Relaxed surfaces of GdMgPd (P-62m)

Miller indices refer to the conventional cell with roughly a = 7.5 Å, c = 4.0 Å. A slab's termination, or an adsorbate's site, needn't be the most stable one. Unless it was free, the lattice is the bulk crystal's, which may come from another functional.

A (0001) slab with Gd6 beyond the crystal's formula (Gd24Mg18Pd18, net moment 187.6 μB), relaxed in r2SCAN:
60
Lattice="7.4974 0 0 0 12.9859 0 0 0 27.5933" pbc="T T F"
Gd 5.246 3.933 7.827
Gd 0.748 6.493 7.832
Pd 3.728 6.493 7.795
Gd 5.246 9.053 7.827
Gd 4.354 0 7.866
Gd 1.595 2.777 7.858
Gd 1.595 10.209 7.858
Mg 1.759 0 9.714
Mg 6.589 1.578 9.711
Pd 3.741 2.176 9.655
Pd 0.009 4.343 9.673
Pd 0.009 8.643 9.673
Pd 3.741 10.81 9.655
Mg 6.589 11.408 9.711
Mg 2.867 4.96 9.827
Mg 5.56 6.493 9.793
Mg 2.867 8.026 9.827
Gd 4.388 0 11.728
Pd 7.48 0 11.741
Gd 1.552 2.675 11.729
Gd 1.552 10.311 11.729
Gd 5.311 3.784 11.78
Gd 0.628 6.493 11.775
Pd 3.765 6.493 11.831
Gd 5.311 9.202 11.78
Mg 1.802 0 13.797
Mg 6.598 1.548 13.797
Pd 3.744 2.142 13.797
Pd 0.006 4.309 13.797
Mg 2.832 4.896 13.797
Mg 5.578 6.493 13.797
Mg 2.832 8.09 13.797
Pd 0.006 8.677 13.797
Pd 3.744 10.844 13.797
Mg 6.598 11.437 13.797
Gd 5.311 3.784 15.813
Gd 0.628 6.493 15.818
Pd 3.765 6.493 15.762
Gd 5.311 9.202 15.813
Gd 4.388 0 15.866
Pd 7.48 0 15.852
Gd 1.552 2.675 15.865
Gd 1.552 10.311 15.865
Mg 2.867 4.96 17.767
Mg 5.56 6.493 17.8
Mg 2.867 8.026 17.767
Mg 1.759 0 17.879
Mg 6.589 1.578 17.882
Pd 3.741 2.176 17.938
Pd 0.009 4.343 17.921
Pd 0.009 8.643 17.921
Pd 3.741 10.81 17.938
Mg 6.589 11.408 17.882
Gd 4.354 0 19.727
Gd 1.595 2.777 19.735
Gd 1.595 10.209 19.735
Gd 5.246 3.933 19.767
Gd 0.748 6.493 19.761
Pd 3.728 6.493 19.798
Gd 5.246 9.053 19.767

A (0001) slab with Gd4Mg3 beyond the crystal's formula (Gd12Mg11Pd8, net moment 93.9 μB), relaxed in r2SCAN:
31
Lattice="7.4974 0 0 -3.7487 6.4929 0 0 0 31.6644" pbc="T T F"
Mg -0.058 0.101 9.177
Gd 4.154 0.101 9.857
Gd 1.584 2.946 9.857
Gd -2.164 3.748 9.856
Pd 3.691 2.265 11.73
Pd -0.058 4.429 11.73
Mg 1.703 0.101 11.794
Mg -0.939 1.627 11.795
Mg 2.81 5.068 11.794
Pd -0.058 0.101 13.829
Gd 4.329 0.101 13.773
Gd 1.497 2.794 13.773
Gd -2.252 3.901 13.773
Mg 1.764 0.101 15.832
Mg -0.969 1.679 15.832
Pd 3.691 2.265 15.832
Pd -0.058 4.429 15.832
Mg 2.779 5.016 15.832
Pd -0.058 0.101 17.836
Gd 4.329 0.101 17.891
Gd 1.497 2.794 17.891
Gd -2.252 3.901 17.892
Mg 1.703 0.101 19.87
Mg -0.939 1.627 19.87
Pd 3.691 2.265 19.935
Pd -0.058 4.429 19.935
Mg 2.81 5.068 19.87
Gd 4.154 0.101 21.808
Gd 1.584 2.946 21.808
Gd -2.164 3.748 21.809
Mg -0.058 0.101 22.488

A (0001) slab with Gd6Mg2 beyond the crystal's formula (Gd24Mg20Pd18, net moment 187.3 μB), relaxed in r2SCAN:
62
Lattice="7.4974 0 0 0 12.9859 0 0 0 27.5933" pbc="T T F"
Mg 0.021 0 7.098
Gd 4.199 0 7.81
Gd 5.278 3.9 7.804
Gd 0.762 6.493 7.841
Pd 3.741 6.493 7.786
Gd 5.278 9.086 7.804
Gd 1.62 2.847 7.86
Gd 1.62 10.139 7.86
Mg 1.738 0 9.74
Mg 6.569 1.567 9.675
Pd 3.744 2.186 9.668
Pd 0.006 4.355 9.683
Pd 0.006 8.631 9.683
Pd 3.744 10.8 9.668
Mg 6.569 11.419 9.675
Mg 2.895 4.968 9.835
Mg 5.57 6.493 9.779
Mg 2.895 8.018 9.835
Gd 4.376 0 11.716
Pd 7.453 0 11.739
Gd 1.534 2.672 11.73
Gd 1.534 10.313 11.73
Gd 5.324 3.773 11.768
Gd 0.645 6.493 11.78
Pd 3.787 6.493 11.843
Gd 5.324 9.213 11.768
Mg 1.785 0 13.797
Mg 6.584 1.543 13.797
Pd 3.738 2.139 13.797
Pd 0.008 4.306 13.797
Mg 2.843 4.886 13.797
Mg 5.601 6.493 13.797
Mg 2.843 8.1 13.797
Pd 0.008 8.68 13.797
Pd 3.738 10.847 13.797
Mg 6.584 11.443 13.797
Gd 5.324 3.773 15.825
Gd 0.645 6.493 15.813
Pd 3.787 6.493 15.75
Gd 5.324 9.213 15.825
Gd 4.376 0 15.878
Pd 7.453 0 15.854
Gd 1.534 2.672 15.863
Gd 1.534 10.313 15.863
Mg 2.895 4.968 17.758
Mg 5.57 6.493 17.815
Mg 2.895 8.018 17.758
Mg 1.738 0 17.853
Mg 6.569 1.567 17.918
Pd 3.744 2.186 17.925
Pd 0.006 4.355 17.911
Pd 0.006 8.631 17.911
Pd 3.744 10.8 17.925
Mg 6.569 11.419 17.918
Gd 1.62 2.847 19.733
Gd 1.62 10.139 19.733
Gd 4.199 0 19.784
Gd 5.278 3.9 19.789
Gd 0.762 6.493 19.752
Pd 3.741 6.493 19.807
Gd 5.278 9.086 19.789
Mg 0.021 0 20.495

A (0001) slab with Gd4Mg beyond the crystal's formula (Gd12Mg9Pd8, net moment 94.3 μB), relaxed in r2SCAN:
29
Lattice="7.4974 0 0 -3.7487 6.4929 0 0 0 27.5933" pbc="T T F"
Gd 4.389 0 7.873
Gd 1.554 2.692 7.873
Gd -2.194 3.801 7.873
Pd 3.749 2.164 9.681
Pd 0 4.329 9.681
Mg 1.784 0 9.769
Mg -0.892 1.545 9.769
Mg 2.857 4.948 9.769
Gd 4.393 0 11.746
Gd 1.552 2.689 11.746
Gd -2.196 3.804 11.746
Pd 0 0 11.793
Mg 1.822 0 13.797
Mg -0.911 1.578 13.797
Pd 3.749 2.164 13.797
Pd 0 4.329 13.797
Mg 2.838 4.915 13.797
Pd 0 0 15.8
Gd 4.393 0 15.847
Gd 1.552 2.689 15.847
Gd -2.196 3.804 15.847
Mg 1.784 0 17.824
Mg -0.892 1.545 17.824
Mg 2.857 4.948 17.824
Pd 3.749 2.164 17.912
Pd 0 4.329 17.912
Gd 4.389 0 19.72
Gd 1.554 2.692 19.72
Gd -2.194 3.801 19.72

A (0001) slab with Gd3Pd beyond the crystal's formula (Gd12Mg9Pd10, net moment 93.3 μB), relaxed in r2SCAN:
31
Lattice="7.4974 0 0 -3.7487 6.4929 0 0 0 27.5933" pbc="T T F"
Pd 0 0 7.772
Gd 4.487 0 7.818
Gd 1.505 2.607 7.818
Gd -2.244 3.886 7.818
Pd 3.749 2.164 9.643
Pd 0 4.329 9.643
Mg 1.806 0 9.757
Mg -0.903 1.564 9.757
Mg 2.846 4.929 9.757
Pd 0 0 11.779
Gd 4.382 0 11.76
Gd 1.558 2.698 11.76
Gd -2.191 3.795 11.76
Mg 1.809 0 13.797
Mg -0.904 1.566 13.797
Pd 3.749 2.164 13.797
Pd 0 4.329 13.797
Mg 2.844 4.926 13.797
Pd 0 0 15.814
Gd 4.382 0 15.833
Gd 1.558 2.698 15.833
Gd -2.191 3.795 15.833
Mg 1.806 0 17.836
Mg -0.903 1.564 17.836
Mg 2.846 4.929 17.836
Pd 3.749 2.164 17.95
Pd 0 4.329 17.95
Pd 0 0 19.821
Gd 4.487 0 19.775
Gd 1.505 2.607 19.775
Gd -2.244 3.886 19.775

A (0001) slab with Mg beyond the crystal's formula (Gd10Mg11Pd10, net moment 76.3 μB), relaxed in r2SCAN:
31
Lattice="7.4974 0 0 -3.7487 6.4929 0 0 0 27.5933" pbc="T T F"
Gd 4.486 0.042 7.845
Gd 1.469 2.629 7.845
Pd -3.739 6.476 7.797
Mg -2.269 3.929 8.086
Pd 3.716 2.134 9.604
Pd 0.043 4.342 9.604
Mg -0.925 1.603 9.719
Mg 2.857 4.916 9.74
Mg -1.937 6.476 9.74
Gd 1.558 2.676 11.744
Gd 0.652 6.481 11.744
Gd -2.183 3.782 11.78
Pd -3.748 6.491 11.751
Mg -0.894 1.549 13.797
Pd 3.749 2.151 13.797
Pd 0.011 4.321 13.797
Mg 2.859 4.919 13.797
Mg -1.94 6.477 13.797
Gd 1.558 2.676 15.849
Gd -2.183 3.782 15.813
Pd -3.748 6.491 15.842
Gd 0.652 6.481 15.849
Mg -0.925 1.603 17.874
Mg 2.857 4.916 17.854
Mg -1.937 6.476 17.854
Pd 3.716 2.134 17.99
Pd 0.043 4.342 17.99
Mg -2.269 3.929 19.507
Gd 4.486 0.042 19.748
Gd 1.469 2.629 19.748
Pd -3.739 6.476 19.797

A (0001) slab with Mg5 beyond the crystal's formula (Gd6Mg11Pd6, net moment 45.8 μB), relaxed in r2SCAN:
23
Lattice="7.4974 0 0 -3.7487 6.4929 0 0 0 23.5222" pbc="T T F"
Mg 0 4.329 7.222
Mg 1.848 0.26 7.591
Mg 6.348 1.471 7.591
Mg 3.05 4.763 7.591
Pd 3.749 2.164 7.929
Pd 0 0 9.553
Gd 4.407 0.006 9.788
Gd 1.551 2.673 9.788
Gd 5.288 3.814 9.788
Mg 1.758 0 11.761
Mg -0.879 1.523 11.761
Pd 3.749 2.164 11.761
Pd 0 4.329 11.761
Mg 2.869 4.97 11.761
Gd 4.407 0.006 13.734
Gd 1.551 2.673 13.734
Gd 5.288 3.814 13.734
Pd 0 0 13.969
Pd 3.749 2.164 15.593
Mg 1.848 0.26 15.931
Mg 6.348 1.471 15.931
Mg 3.05 4.763 15.931
Mg 0 4.329 16.3

A (0001) slab with Mg6Pd2 beyond the crystal's formula (Gd18Mg24Pd20, net moment 137.4 μB), relaxed in r2SCAN:
62
Lattice="7.4974 0 0 0 12.9859 0 0 0 27.5933" pbc="T T F"
Pd 7.495 0.086 7.791
Pd 3.762 6.455 7.804
Gd 1.496 2.59 7.873
Gd 5.245 3.865 7.856
Gd 0.707 6.534 7.857
Mg 4.54 0.051 8.116
Mg 5.216 9.004 8.092
Mg 1.554 10.421 8.101
Pd 3.722 2.186 9.647
Pd 7.475 4.344 9.624
Pd 0.019 8.662 9.611
Pd 3.796 10.821 9.649
Mg 6.579 11.362 9.614
Mg 2.84 8.122 9.705
Mg 1.857 12.926 9.689
Mg 6.578 1.537 9.767
Mg 2.828 4.938 9.766
Mg 5.553 6.529 9.763
Gd 1.549 2.664 11.746
Pd 0.014 12.929 11.725
Gd 5.293 3.807 11.762
Gd 0.643 6.513 11.759
Pd 3.73 6.527 11.76
Gd 5.305 9.202 11.767
Gd 1.547 10.285 11.764
Gd 4.392 12.958 11.762
Mg 6.6 1.535 13.797
Pd 3.747 2.146 13.797
Pd 7.485 4.316 13.797
Mg 2.835 4.922 13.797
Mg 5.544 6.497 13.797
Mg 2.849 8.064 13.797
Pd 7.492 8.673 13.797
Pd 3.758 10.83 13.797
Mg 6.606 11.432 13.797
Mg 1.795 12.979 13.797
Gd 1.549 2.664 15.847
Gd 5.293 3.807 15.831
Gd 0.643 6.513 15.834
Pd 3.73 6.527 15.833
Gd 5.305 9.202 15.827
Gd 1.547 10.285 15.829
Gd 4.392 12.958 15.831
Pd 0.014 12.929 15.869
Mg 6.578 1.537 17.827
Mg 2.828 4.938 17.827
Mg 5.553 6.529 17.83
Pd 3.722 2.186 17.946
Mg 2.84 8.122 17.888
Pd 3.796 10.821 17.944
Mg 1.857 12.926 17.904
Pd 7.475 4.344 17.969
Pd 0.019 8.662 17.982
Mg 6.579 11.362 17.979
Mg 4.54 0.051 19.478
Mg 5.216 9.004 19.501
Mg 1.554 10.421 19.492
Gd 1.496 2.59 19.72
Gd 5.245 3.865 19.737
Gd 0.707 6.534 19.736
Pd 7.495 0.086 19.802
Pd 3.762 6.455 19.789

A (0001) slab with Mg8Pd2 beyond the crystal's formula (Gd12Mg20Pd14, net moment 88.9 μB), relaxed in r2SCAN:
46
Lattice="7.4974 0 0 0 12.9859 0 0 0 23.5222" pbc="T T F"
Mg 3.75 10.827 7.208
Mg 1.879 0.234 7.62
Mg 6.477 1.735 7.626
Mg 5.739 6.512 7.625
Mg 2.635 7.993 7.627
Mg 6.798 11.289 7.58
Mg 2.724 4.715 7.651
Pd 0.001 8.66 7.935
Pd 3.749 2.164 7.967
Pd 7.484 4.327 7.966
Pd 7.49 0.028 9.534
Pd 3.749 6.46 9.5
Gd 5.31 9.142 9.742
Gd 4.455 0.013 9.755
Gd 1.506 2.666 9.819
Gd 5.263 3.852 9.783
Gd 0.656 6.482 9.806
Gd 1.554 10.309 9.779
Mg 6.594 1.523 11.761
Pd 3.757 2.143 11.761
Pd 7.467 4.331 11.761
Mg 2.862 4.972 11.761
Mg 5.494 6.515 11.761
Mg 2.885 8.025 11.761
Pd 7.479 8.674 11.761
Pd 3.782 10.812 11.761
Mg 6.626 11.447 11.761
Mg 1.784 12.965 11.761
Gd 1.506 2.666 13.703
Gd 5.263 3.852 13.739
Gd 0.656 6.482 13.716
Gd 1.554 10.309 13.743
Gd 4.455 0.013 13.767
Gd 5.31 9.142 13.78
Pd 7.49 0.028 13.988
Pd 3.749 6.46 14.022
Pd 3.749 2.164 15.556
Pd 7.484 4.327 15.556
Pd 0.001 8.66 15.587
Mg 1.879 0.234 15.902
Mg 6.477 1.735 15.896
Mg 2.724 4.715 15.871
Mg 5.739 6.512 15.897
Mg 2.635 7.993 15.895
Mg 6.798 11.289 15.942
Mg 3.75 10.827 16.314

A (0001) slab with Gd2Mg9 beyond the crystal's formula (Gd6Mg13Pd4, net moment 46.2 μB), relaxed in r2SCAN:
23
Lattice="7.4974 0 0 -3.7487 6.4929 0 0 0 23.5222" pbc="T T F"
Mg 3.749 2.164 7.209
Mg 0 4.329 7.209
Mg 1.749 0 7.659
Mg -0.874 1.515 7.659
Mg 2.874 4.978 7.659
Pd 0 0 9.672
Gd 4.403 0 9.771
Gd 1.547 2.68 9.771
Gd -2.201 3.813 9.771
Mg 1.789 0 11.761
Mg -0.895 1.549 11.761
Pd 3.749 2.164 11.761
Pd 0 4.329 11.761
Mg 2.854 4.943 11.761
Pd 0 0 13.85
Gd 4.403 0 13.751
Gd 1.547 2.68 13.751
Gd -2.201 3.813 13.751
Mg 1.749 0 15.864
Mg -0.874 1.515 15.864
Mg 2.874 4.978 15.864
Mg 3.749 2.164 16.314
Mg 0 4.329 16.314

A (0001) slab with Mg3Pd2 beyond the crystal's formula (Gd6Mg9Pd8, net moment 43.6 μB), relaxed in r2SCAN:
23
Lattice="7.4974 0 0 -3.7487 6.4929 0 0 0 23.5222" pbc="T T F"
Mg 2.008 0 7.64
Mg -1.004 1.739 7.64
Mg 2.745 4.754 7.64
Pd 3.749 2.164 7.969
Pd 0 4.329 7.969
Pd 0 0 9.469
Gd 4.443 0 9.783
Gd 1.527 2.645 9.783
Gd -2.221 3.848 9.783
Mg 1.762 0 11.761
Mg -0.881 1.526 11.761
Pd 3.749 2.164 11.761
Pd 0 4.329 11.761
Mg 2.867 4.967 11.761
Gd 4.443 0 13.74
Gd 1.527 2.645 13.74
Gd -2.221 3.848 13.74
Pd 0 0 14.053
Pd 3.749 2.164 15.553
Pd 0 4.329 15.553
Mg 2.008 0 15.882
Mg -1.004 1.739 15.882
Mg 2.745 4.754 15.882

A (0001) slab with Mg5Pd2 beyond the crystal's formula (Gd8Mg13Pd10, net moment 61 μB), relaxed in r2SCAN:
31
Lattice="7.4974 0 0 -3.7487 6.4929 0 0 0 27.5933" pbc="T T F"
Pd 0.014 0 7.826
Gd 4.47 0 7.862
Mg 1.48 2.541 8.121
Mg -2.269 3.952 8.121
Pd 3.772 2.126 9.619
Pd 0.023 4.367 9.619
Mg 1.813 0 9.746
Mg -0.912 1.622 9.69
Mg 2.836 4.871 9.69
Gd 4.414 0 11.725
Pd 7.483 0 11.737
Gd 1.556 2.69 11.773
Gd -2.192 3.803 11.773
Mg 1.801 0 13.797
Mg -0.891 1.558 13.797
Pd 3.749 2.16 13.797
Pd 0 4.333 13.797
Mg 2.858 4.935 13.797
Gd 1.556 2.69 15.82
Gd -2.192 3.803 15.82
Gd 4.414 0 15.868
Pd 7.483 0 15.856
Mg 1.813 0 17.847
Mg -0.912 1.622 17.903
Mg 2.836 4.871 17.903
Pd 3.772 2.126 17.974
Pd 0.023 4.367 17.974
Mg 1.48 2.541 19.472
Mg -2.269 3.952 19.472
Gd 4.47 0 19.731
Pd 0.014 0 19.768

A (0001) slab with Gd5Pd3 beyond the crystal's formula (Gd10Mg5Pd8, net moment 75.7 μB), relaxed in r2SCAN:
23
Lattice="7.4974 0 0 -3.7487 6.4929 0 0 0 23.5222" pbc="T T F"
Gd -0.941 1.837 7.259
Gd 2.807 4.656 7.259
Mg 2.011 0 7.461
Pd 3.755 2.084 7.933
Pd 0.006 4.409 7.933
Pd 7.394 0 9.399
Gd 4.442 0 9.778
Gd 1.52 2.637 9.808
Gd 5.268 3.856 9.808
Mg 1.753 0 11.761
Mg 6.601 1.532 11.761
Pd 3.745 2.161 11.761
Pd -0.003 4.332 11.761
Mg 2.853 4.961 11.761
Gd 4.442 0 13.744
Gd 1.52 2.637 13.714
Gd 5.268 3.856 13.714
Pd 7.394 0 14.123
Pd 3.755 2.084 15.589
Pd 0.006 4.409 15.589
Mg 2.011 0 16.061
Gd -0.941 1.837 16.263
Gd 2.807 4.656 16.263

A (0001) slab with Mg9Pd4 beyond the crystal's formula (Gd6Mg15Pd10, net moment 45.6 μB), relaxed in r2SCAN:
31
Lattice="7.4974 0 0 -3.7487 6.4929 0 0 0 27.5933" pbc="T T F"
Pd 0 0 7.856
Mg 4.563 0 8.153
Mg 1.467 2.541 8.153
Mg -2.281 3.952 8.153
Mg 1.868 0 9.682
Mg -0.934 1.618 9.682
Pd 3.749 2.164 9.674
Pd 0 4.329 9.674
Mg 2.815 4.875 9.682
Pd 0 0 11.726
Gd 4.403 0 11.761
Gd 1.547 2.679 11.761
Gd -2.202 3.813 11.761
Mg 1.792 0 13.797
Mg -0.896 1.552 13.797
Pd 3.749 2.164 13.797
Pd 0 4.329 13.797
Mg 2.853 4.941 13.797
Gd 4.403 0 15.832
Gd 1.547 2.679 15.832
Gd -2.202 3.813 15.832
Pd 0 0 15.867
Mg 1.868 0 17.911
Mg -0.934 1.618 17.911
Pd 3.749 2.164 17.919
Pd 0 4.329 17.919
Mg 2.815 4.875 17.911
Mg 4.563 0 19.44
Mg 1.467 2.541 19.44
Mg -2.281 3.952 19.44
Pd 0 0 19.737
